Relaxed surfaces of ScPt7Ge2 (I4/mmm)

Miller indices refer to the conventional cell with roughly a = 4.0 Å, c = 20.4 Å. A slab's termination, or an adsorbate's site, needn't be the most stable one. Unless it was free, the lattice is the bulk crystal's, which may come from another functional.

A (001) slab (4 Ge, 14 Pt and 2 Sc atoms), relaxed in r2SCAN with the first 11 atoms held:
20
Lattice="5.6741 0 0 0 5.6741 0 0 0 24.9992" pbc="T T F"
Ge 0 0 6.461
Pt 1.456 1.456 7.78
Pt 4.218 1.456 7.78
Pt 1.456 4.218 7.78
Pt 4.218 4.218 7.78
Ge 2.837 0 9.289
Ge 0 2.837 9.289
Pt 1.419 1.419 10.789
Pt 4.256 1.419 10.789
Pt 1.419 4.256 10.789
Pt 4.256 4.256 10.789
Sc 0 0 12.801
Pt 2.837 0 12.767
Pt 0 2.837 12.817
Sc 2.837 2.837 12.801
Pt 1.48 1.359 14.763
Pt 4.194 1.359 14.763
Pt 1.48 4.315 14.763
Pt 4.194 4.315 14.763
Ge 0 2.837 16.02

A (001) slab (4 Ge, 14 Pt and 2 Sc atoms), relaxed in r2SCAN with the first 9 atoms held:
20
Lattice="5.6741 0 0 0 5.6741 0 0 0 24.9992" pbc="T T F"
Ge 0 2.837 6.473
Pt 1.477 1.362 7.737
Pt 4.197 1.362 7.737
Pt 1.477 4.312 7.737
Pt 4.197 4.312 7.737
Sc 0 0 9.705
Pt 2.837 0 9.705
Pt 0 2.837 9.705
Sc 2.837 2.837 9.705
Pt 1.417 1.42 11.7
Pt 4.257 1.42 11.7
Pt 1.417 4.254 11.7
Pt 4.257 4.254 11.7
Ge 2.837 0 13.258
Ge 0 2.837 13.269
Pt 1.457 1.454 14.749
Pt 4.217 1.454 14.749
Pt 1.457 4.22 14.749
Pt 4.217 4.22 14.749
Ge 0 0 16.074

A (001) slab with S added as an adsorbate (8 Ge, 28 Pt, 1 S and 4 Sc atoms), relaxed in r2SCAN with the first 22 atoms held:
41
Lattice="5.6741 5.6741 0 -5.6741 5.6741 0 0 0 24.9992" pbc="T T F"
Ge 0 0 6.461
Ge 0 5.674 6.461
Pt -1.456 1.456 7.78
Pt 1.456 1.456 7.78
Pt -4.218 4.218 7.78
Pt -1.456 4.218 7.78
Pt 1.456 4.218 7.78
Pt 4.218 4.218 7.78
Pt -1.456 7.13 7.78
Pt 1.456 7.13 7.78
Ge 0 2.837 9.289
Ge -2.837 5.674 9.289
Ge 2.837 5.674 9.289
Ge 0 8.511 9.289
Pt -1.419 1.419 10.789
Pt 1.419 1.419 10.789
Pt -4.256 4.256 10.789
Pt -1.419 4.256 10.789
Pt 1.419 4.256 10.789
Pt 4.256 4.256 10.789
Pt -1.419 7.093 10.789
Pt 1.419 7.093 10.789
Pt 2.837 5.675 12.731
Pt 0 2.837 12.821
Sc -2.837 2.856 12.794
Sc -5.655 5.674 12.794
Pt -2.837 5.674 12.771
Sc -0.019 5.674 12.794
Sc -2.837 8.492 12.794
Pt 0 8.511 12.821
Pt -4.201 4.308 14.757
Pt -1.473 4.308 14.757
Pt 1.442 4.28 14.779
Pt 4.232 4.28 14.779
Pt -4.201 7.04 14.758
Pt -1.473 7.04 14.758
Pt 1.442 7.067 14.781
Pt 4.232 7.067 14.781
Ge 0 2.838 16.1
S 2.837 5.673 16.085
Ge 0 8.512 16.1

A (001) slab (8 Ge, 28 Pt and 4 Sc atoms), relaxed in r2SCAN with the first 22 atoms held:
40
Lattice="5.6741 5.6741 0 -5.6741 5.6741 0 0 0 24.9992" pbc="T T F"
Ge 0 0 6.461
Ge 0 5.674 6.461
Pt -1.456 1.456 7.78
Pt 1.456 1.456 7.78
Pt -4.218 4.218 7.78
Pt -1.456 4.218 7.78
Pt 1.456 4.218 7.78
Pt 4.218 4.218 7.78
Pt -1.456 7.13 7.78
Pt 1.456 7.13 7.78
Ge 0 2.837 9.289
Ge -2.837 5.674 9.289
Ge 2.837 5.674 9.289
Ge 0 8.511 9.289
Pt -1.419 1.419 10.789
Pt 1.419 1.419 10.789
Pt -4.256 4.256 10.789
Pt -1.419 4.256 10.789
Pt 1.419 4.256 10.789
Pt 4.256 4.256 10.789
Pt -1.419 7.093 10.789
Pt 1.419 7.093 10.789
Sc 0 0 12.806
Sc -2.837 2.837 12.802
Pt 0 2.837 12.815
Sc 2.837 2.837 12.802
Pt -2.837 5.674 12.767
Sc 0 5.674 12.806
Pt 2.837 5.675 12.767
Pt 0 8.511 12.815
Pt -4.192 4.313 14.758
Pt -1.482 4.313 14.758
Pt 1.483 4.314 14.755
Pt 4.191 4.314 14.755
Pt -4.192 7.035 14.759
Pt -1.482 7.035 14.759
Pt 1.483 7.033 14.757
Pt 4.192 7.033 14.757
Ge 0 2.838 16.015
Ge 0 8.512 16.015
